Relaxed crystal structures

Na3AlH6 (P21/c), relaxed in r2SCAN+rVV10:
{"group": "P2_1/n", "cell": {"a": 5.292, "b": 5.484, "c": 7.604, "beta": 89.98}, "sites": [["Al", "2a", 0, 0, 0], ["Na", "2d", 0, 0, 0.5], ["Na", "4e", 0.9893, 0.4515, 0.2523], ["H", "4e", 0.0992, 0.0447, 0.2178], ["H", "4e", 0.2279, 0.3299, 0.5446], ["H", "4e", 0.1619, 0.2685, 0.9391]]}

Na2CoAlO4 (P2/m), relaxed in r2SCAN+rVV10:
{"group": "P2/m", "cell": {"a": 4.947, "b": 2.866, "c": 5.474, "beta": 107.62}, "sites": [["Co", "1a", 0, 0, 0], ["Al", "1e", 0.5, 0.5, 0], ["Na", "1f", 0, 0.5, 0.5], ["Na", "1g", 0.5, 0, 0.5], ["O", "2m", 0.7271, 0, 0.1928], ["O", "2n", 0.2335, 0.5, 0.1903]]}

Na5Co2Al3O10 (C2/m), relaxed in r2SCAN+rVV10:
{"group": "C2/m", "cell": {"a": 4.95, "b": 14.307, "c": 5.483, "beta": 107.52}, "sites": [["Al", "2a", 0, 0, 0], ["Al", "4g", 0, 0.2, 0], ["Co", "4g", 0, 0.3999, 0], ["Na", "2d", 0, 0.5, 0.5], ["Na", "4h", 0, 0.1007, 0.5], ["Na", "4h", 0, 0.3021, 0.5], ["O", "4i", 0.7327, 0, 0.1901], ["O", "8j", 0.7327, 0.2011, 0.1917], ["O", "8j", 0.7269, 0.4, 0.1918]]}

Na7Co3Al4O14 (C2/m), relaxed in r2SCAN+rVV10:
{"group": "C2/m", "cell": {"a": 4.949, "b": 20.037, "c": 5.48, "beta": 107.55}, "sites": [["Co", "2a", 0, 0, 0], ["Co", "4g", 0, 0.143, 0], ["Al", "4g", 0, 0.2857, 0], ["Al", "4g", 0, 0.4286, 0], ["Na", "2d", 0, 0.5, 0.5], ["Na", "4h", 0, 0.0713, 0.5], ["Na", "4h", 0, 0.2128, 0.5], ["Na", "4h", 0, 0.3565, 0.5], ["O", "4i", 0.7267, 0, 0.1926], ["O", "8j", 0.7269, 0.1429, 0.1919], ["O", "8j", 0.7327, 0.2849, 0.1917], ["O", "8j", 0.7331, 0.4285, 0.1901]]}

Na5Co2Al3O10 (C2/m), relaxed in r2SCAN+rVV10:
{"group": "C2/m", "cell": {"a": 24.736, "b": 2.865, "c": 5.482, "beta": 107.58}, "sites": [["Al", "2a", 0, 0, 0], ["Al", "4i", 0.1998, 0, -0.0017], ["Co", "4i", 0.4001, 0, 0.0006], ["Na", "2d", 0, 0.5, 0.5], ["Na", "4i", 0.1, 0, 0.4995], ["Na", "4i", 0.3004, 0, 0.5026], ["O", "4i", 0.1466, 0, 0.1888], ["O", "4i", 0.3454, 0, 0.1927], ["O", "4i", 0.5454, 0, 0.1924], ["O", "4i", 0.7461, 0, 0.1917], ["O", "4i", 0.9468, 0, 0.1906]]}

Na5Co2Al3O10 (R-3m), relaxed in r2SCAN+rVV10:
{"group": "R-3m", "cell": {"a": 2.865, "c": 78.179}, "sites": [["Al", "3a", 0, 0, 0], ["Co", "6c", 0, 0, 0.1996], ["Al", "6c", 0, 0, 0.4006], ["Na", "3b", 0, 0, 0.5], ["Na", "6c", 0, 0, 0.1009], ["Na", "6c", 0, 0, 0.2997], ["O", "6c", 0, 0, 0.0545], ["O", "6c", 0, 0, 0.1464], ["O", "6c", 0, 0, 0.2533], ["O", "6c", 0, 0, 0.3461], ["O", "6c", 0, 0, 0.4545]]}
